Relaxed structures: Cs2Na3LiF6

In Cs2Na3LiF6, every Li atom was replaced by K or Ag. Each began in the structure of Cs2Na3LiF6, and the atoms and the lattice relaxed within its symmetry.

Cs2KNa3F6 (C2), relaxed in PBEsol:
{"group": "C2", "cell": {"a": 6.089, "b": 12.251, "c": 6.096, "beta": 101.59}, "sites": [["Cs", "2a", 0, 0.005, 0], ["Cs", "2b", 0, 0.5056, 0.5], ["F", "2a", 0, 0.497, 0], ["F", "2b", 0, 0.0171, 0.5], ["F", "4c", 0.2375, 0.2905, 0.7634], ["F", "4c", 0.2413, 0.1953, 0.2364], ["K", "2b", 0, 0.8167, 0.5], ["Na", "2a", 0, 0.3071, 0], ["Na", "2a", 0, 0.6854, 0], ["Na", "2b", 0, 0.1943, 0.5]]}

Cs2Na3AgF6 (C2), relaxed in PBEsol:
{"group": "C2", "cell": {"a": 6.019, "b": 11.857, "c": 6.023, "beta": 100.04}, "sites": [["Ag", "2b", 0, 0.8156, 0.5], ["Cs", "2a", 0, 0.9963, 0], ["Cs", "2b", 0, 0.5043, 0.5], ["F", "2a", 0, 0.4988, 0], ["F", "2b", 0, 0.0086, 0.5], ["F", "4c", 0.2433, 0.2023, 0.2425], ["F", "4c", 0.2455, 0.2897, 0.7573], ["Na", "2a", 0, 0.3098, 0], ["Na", "2a", 0, 0.6879, 0], ["Na", "2b", 0, 0.1946, 0.5]]}
